Relaxed structures: Pm-3m ZrRh3(110) on I-4 ZnIn2Se4(100)

3 cells of ZrRh3(110) on 1 of ZnIn2Se4(100), with [1-10] along [010]; the film is strained by +2.9% and −1.8% in the plane and +0.2% along its normal. The learned potential PET-MAD placed the film on the substrate, for up to three pairs of terminations. DFT then relaxed up to 6 Å on each side of the interface, with the rest of the substrate held and the rest of the film rigid, and the same atoms of each slab alone.

The interface (16 In, 45 Rh, 32 Se, 8 Zn and 15 Zr atoms), relaxed in r2SCAN+rVV10:
116
Lattice="5.7044 0 0 0 11.5475 0 0 0 50.4" pbc="T T F"
Se 1.536 7.035 7.116
Se 4.326 10.201 7.068
In 0.022 8.534 8.432
Zn 2.514 6.176 9.026
In 3.219 11.057 9.116
Se 1.354 4.264 9.991
Se 4.468 1.53 10.113
Se 4.177 7.357 10.264
Se 1.326 9.952 10.362
Zn 0.011 0.024 11.649
In 2.836 2.9 11.632
In 5.69 5.774 11.636
Se 4.202 10.03 12.863
Se 1.624 7.292 12.984
Se 1.229 1.518 13.136
Se 4.354 4.256 13.258
In 2.852 0 14.486
Zn 2.852 5.774 14.486
In 0 8.661 14.486
Se 1.35 4.256 15.715
Se 4.476 1.518 15.836
Se 4.081 7.292 15.988
Se 1.502 10.03 16.11
Zn 0 0 17.338
In 2.852 2.887 17.338
In 0 5.774 17.338
Se 4.202 10.03 18.567
Se 1.624 7.292 18.689
Se 1.229 1.518 18.84
Se 4.354 4.256 18.962
In 2.852 0 20.191
Zn 2.852 5.774 20.191
In 0 8.661 20.191
Se 1.35 4.256 21.419
Se 4.476 1.518 21.541
Se 4.081 7.292 21.693
Se 1.502 10.03 21.814
Zn 0 0 23.043
In 2.852 2.887 23.043
In 0 5.774 23.043
Se 4.202 10.03 24.271
Se 1.624 7.292 24.393
Se 1.282 1.449 24.608
Se 4.428 4.191 24.65
Zn 2.997 5.785 25.78
In 5.637 8.609 25.863
In 2.884 11.447 26.027
Se 1.324 4.921 27.25
Se 4.358 1.583 27.397
Se 4.354 7.021 27.445
Se 1.406 9.825 27.587
In 2.539 3.224 28.656
In 2.07 7.325 28.834
Zn 4.881 0.678 29.628
Se 1.916 0.5 29.778
Se 5.162 4.532 30.005
Rh 0.809 2.586 30.817
Rh 3.694 2.683 30.947
Rh 3.649 6.489 30.942
Rh 0.665 6.545 30.963
Rh 0.606 10.409 31
Rh 3.526 10.472 30.982
Rh 5.011 0.775 32.32
Zr 2.165 4.614 32.272
Zr 2.149 8.451 32.295
Rh 4.97 8.451 32.264
Rh 5.038 4.562 32.358
Zr 2.174 0.735 32.491
Rh 0.736 2.689 33.726
Rh 3.6 2.699 33.738
Rh 0.734 6.51 33.714
Rh 3.585 6.501 33.701
Rh 0.728 10.342 33.713
Rh 3.587 10.345 33.715
Rh 2.16 0.74 35.126
Zr 5.015 0.739 35.083
Rh 2.159 4.607 35.073
Rh 2.159 8.439 35.064
Zr 5.007 8.429 35.078
Zr 5.021 4.607 35.172
Rh 0.738 2.671 36.47
Rh 3.59 2.671 36.469
Rh 0.738 6.52 36.47
Rh 3.59 6.52 36.469
Rh 0.738 10.369 36.47
Rh 3.59 10.37 36.469
Zr 2.164 0.746 37.86
Rh 5.017 0.746 37.86
Zr 2.164 4.595 37.86
Rh 5.017 4.595 37.86
Zr 2.164 8.444 37.86
Rh 5.017 8.444 37.86
Rh 0.741 2.669 39.238
Rh 3.589 2.67 39.238
Rh 0.741 6.519 39.238
Rh 3.589 6.52 39.238
Rh 0.741 10.368 39.238
Rh 3.589 10.369 39.238
Rh 2.166 0.744 40.634
Zr 5.016 0.746 40.62
Rh 2.166 4.594 40.634
Zr 5.016 4.595 40.62
Rh 2.166 8.443 40.634
Zr 5.016 8.444 40.62
Rh 0.745 2.67 42.056
Rh 3.586 2.668 42.058
Rh 0.745 6.519 42.056
Rh 3.586 6.517 42.058
Rh 0.745 10.368 42.056
Rh 3.586 10.366 42.058
Zr 2.167 0.745 43.21
Zr 2.167 4.595 43.21
Zr 2.167 8.444 43.21
Rh 5.019 0.744 43.295
Rh 5.019 4.593 43.295
Rh 5.019 8.442 43.295

The strained slab of Pm-3m ZrRh3(110) alone (45 Rh and 15 Zr atoms), relaxed in r2SCAN+rVV10:
60
Lattice="5.7044 0 0 0 11.5475 0 0 0 25.6" pbc="T T F"
Rh 0.718 2.684 6.689
Rh 3.613 2.684 6.689
Rh 0.718 6.533 6.689
Rh 3.614 6.533 6.689
Rh 0.717 10.382 6.689
Rh 3.614 10.382 6.689
Zr 2.164 0.759 7.911
Zr 2.164 4.608 7.911
Zr 2.164 8.458 7.911
Rh 5.017 0.759 7.954
Rh 5.017 4.609 7.954
Rh 5.017 8.458 7.954
Rh 0.752 2.684 9.331
Rh 3.578 2.684 9.331
Rh 0.752 6.533 9.331
Rh 3.578 6.533 9.331
Rh 0.752 10.382 9.331
Rh 3.578 10.382 9.331
Rh 2.165 0.759 10.698
Zr 5.017 0.759 10.714
Rh 2.165 4.609 10.698
Zr 5.017 4.609 10.713
Rh 2.165 8.458 10.698
Zr 5.017 8.458 10.713
Rh 0.739 2.684 12.087
Rh 3.59 2.684 12.086
Rh 0.739 6.533 12.087
Rh 3.59 6.534 12.086
Rh 0.739 10.382 12.087
Rh 3.59 10.383 12.086
Zr 2.165 0.759 13.476
Rh 5.018 0.759 13.476
Zr 2.165 4.608 13.476
Rh 5.018 4.608 13.476
Zr 2.165 8.457 13.476
Rh 5.018 8.457 13.476
Rh 0.741 2.683 14.854
Rh 3.59 2.684 14.854
Rh 0.741 6.532 14.854
Rh 3.59 6.533 14.854
Rh 0.741 10.381 14.854
Rh 3.59 10.382 14.854
Zr 5.017 0.759 16.236
Zr 5.017 4.608 16.236
Zr 5.017 8.458 16.236
Rh 2.167 0.758 16.251
Rh 2.167 4.607 16.251
Rh 2.167 8.456 16.251
Rh 0.746 2.683 17.672
Rh 3.586 2.681 17.674
Rh 0.746 6.532 17.672
Rh 3.586 6.53 17.674
Rh 0.746 10.381 17.672
Rh 3.586 10.379 17.674
Zr 2.167 0.758 18.826
Zr 2.167 4.608 18.826
Zr 2.167 8.457 18.826
Rh 5.02 0.757 18.911
Rh 5.02 4.606 18.911
Rh 5.02 8.455 18.911

The interface (16 In, 45 Rh, 32 Se, 8 Zn and 15 Zr atoms), relaxed in r2SCAN+rVV10:
116
Lattice="5.7044 0 0 0 11.5475 0 0 0 50.4" pbc="T T F"
Se 1.536 7.035 7.01
Se 4.326 10.201 6.962
In 0.022 8.534 8.326
Zn 2.514 6.176 8.92
In 3.219 11.057 9.01
Se 1.354 4.264 9.885
Se 4.468 1.53 10.007
Se 4.177 7.357 10.158
Se 1.326 9.952 10.256
Zn 0.011 0.024 11.543
In 2.836 2.9 11.526
In 5.69 5.774 11.53
Se 4.202 10.03 12.757
Se 1.624 7.292 12.878
Se 1.229 1.518 13.03
Se 4.354 4.256 13.152
In 2.852 0 14.38
Zn 2.852 5.774 14.38
In 0 8.661 14.38
Se 1.35 4.256 15.609
Se 4.476 1.518 15.73
Se 4.081 7.292 15.882
Se 1.502 10.03 16.004
Zn 0 0 17.232
In 2.852 2.887 17.232
In 0 5.774 17.232
Se 4.202 10.03 18.461
Se 1.624 7.292 18.582
Se 1.229 1.518 18.734
Se 4.354 4.256 18.856
In 2.852 0 20.084
Zn 2.852 5.774 20.084
In 0 8.661 20.084
Se 1.35 4.256 21.313
Se 4.476 1.518 21.435
Se 4.081 7.292 21.587
Se 1.502 10.03 21.708
Zn 0 0 22.937
In 2.852 2.887 22.937
In 0 5.774 22.937
Se 4.202 10.03 24.165
Se 1.624 7.292 24.287
Se 1.226 1.505 24.46
Se 4.394 4.223 24.549
Zn 2.973 5.802 25.751
In 5.644 8.62 25.758
In 2.761 11.451 25.818
Se 1.266 4.508 26.902
Se 4.395 1.307 27.262
Se 4.195 7.226 27.394
Se 1.36 9.946 27.483
In 2.712 3.065 28.449
In 0.974 6.631 28.582
Zn 5.104 11.087 28.812
Se 4.899 4.593 30.034
Se 1.415 0.765 30.05
Rh 0.334 6.55 31.137
Rh 0.235 10.356 31.1
Rh 0.337 2.705 31.18
Zr 3.106 6.601 31.239
Zr 3.177 10.353 31.243
Zr 3.192 2.692 31.347
Rh 4.598 0.752 32.474
Rh 1.732 4.641 32.498
Rh 4.59 4.66 32.55
Rh 1.691 8.499 32.462
Rh 4.583 8.47 32.459
Rh 1.715 0.761 32.552
Rh 3.16 2.695 33.926
Rh 3.147 6.563 33.884
Rh 3.154 10.397 33.877
Zr 0.299 2.704 33.956
Zr 0.313 6.579 33.965
Zr 0.279 10.382 33.959
Rh 1.721 0.762 35.3
Rh 4.576 0.771 35.297
Rh 1.731 4.631 35.295
Rh 4.581 4.638 35.297
Rh 1.732 8.485 35.296
Rh 4.571 8.471 35.298
Rh 0.299 2.702 36.685
Zr 3.151 2.702 36.685
Rh 0.299 6.551 36.685
Zr 3.151 6.551 36.685
Rh 0.299 10.4 36.685
Zr 3.151 10.4 36.685
Rh 1.725 0.778 38.075
Rh 4.578 0.777 38.076
Rh 1.725 4.627 38.075
Rh 4.578 4.626 38.076
Rh 1.725 8.476 38.075
Rh 4.578 8.476 38.076
Rh 3.152 2.701 39.448
Rh 3.152 6.55 39.448
Rh 3.152 10.4 39.448
Zr 0.299 2.703 39.452
Zr 0.299 6.552 39.452
Zr 0.299 10.401 39.452
Rh 1.744 0.778 40.828
Rh 4.563 0.778 40.828
Rh 1.744 4.627 40.828
Rh 4.563 4.627 40.828
Rh 1.744 8.476 40.828
Rh 4.563 8.476 40.828
Rh 0.301 2.7 42.2
Rh 0.301 6.55 42.2
Rh 0.301 10.399 42.2
Zr 3.153 2.702 42.259
Zr 3.153 6.551 42.259
Zr 3.153 10.4 42.259
Rh 1.686 0.777 43.472
Rh 4.627 0.774 43.471
Rh 1.686 4.626 43.472
Rh 4.627 4.623 43.471
Rh 1.686 8.475 43.472
Rh 4.627 8.473 43.471

The strained slab of Pm-3m ZrRh3(110) alone (45 Rh and 15 Zr atoms), relaxed in r2SCAN+rVV10:
60
Lattice="5.7044 0 0 0 11.5475 0 0 0 25.6" pbc="T T F"
Rh 0.279 2.71 6.691
Rh 0.279 6.559 6.691
Rh 0.279 10.408 6.691
Zr 3.131 2.71 6.757
Zr 3.131 6.56 6.756
Zr 3.131 10.409 6.756
Rh 1.699 0.785 7.911
Rh 4.563 0.786 7.911
Rh 1.699 4.635 7.91
Rh 4.563 4.635 7.91
Rh 1.699 8.484 7.911
Rh 4.563 8.484 7.911
Rh 3.131 2.71 9.333
Rh 3.131 6.559 9.333
Rh 3.131 10.408 9.333
Zr 0.278 2.711 9.378
Zr 0.279 6.559 9.378
Zr 0.278 10.409 9.378
Rh 1.709 0.786 10.748
Rh 4.552 0.786 10.748
Rh 1.709 4.635 10.748
Rh 4.552 4.635 10.748
Rh 1.709 8.484 10.748
Rh 4.552 8.484 10.748
Rh 0.279 2.711 12.125
Zr 3.131 2.711 12.125
Rh 0.279 6.56 12.125
Zr 3.131 6.56 12.125
Rh 0.279 10.409 12.125
Zr 3.131 10.409 12.125
Rh 1.704 0.787 13.515
Rh 4.557 0.786 13.515
Rh 1.704 4.636 13.515
Rh 4.557 4.635 13.515
Rh 1.704 8.485 13.515
Rh 4.557 8.485 13.515
Zr 0.278 2.712 14.892
Rh 3.132 2.71 14.887
Zr 0.278 6.561 14.892
Rh 3.132 6.559 14.887
Zr 0.278 10.41 14.892
Rh 3.132 10.409 14.887
Rh 1.723 0.787 16.268
Rh 4.542 0.787 16.268
Rh 1.723 4.636 16.268
Rh 4.542 4.636 16.268
Rh 1.723 8.485 16.268
Rh 4.542 8.485 16.268
Rh 0.281 2.709 17.64
Rh 0.281 6.558 17.64
Rh 0.281 10.408 17.64
Zr 3.133 2.711 17.699
Zr 3.133 6.56 17.699
Zr 3.133 10.409 17.699
Rh 1.666 0.785 18.911
Rh 4.606 0.783 18.911
Rh 1.666 4.635 18.911
Rh 4.606 4.632 18.911
Rh 1.666 8.484 18.911
Rh 4.606 8.482 18.911
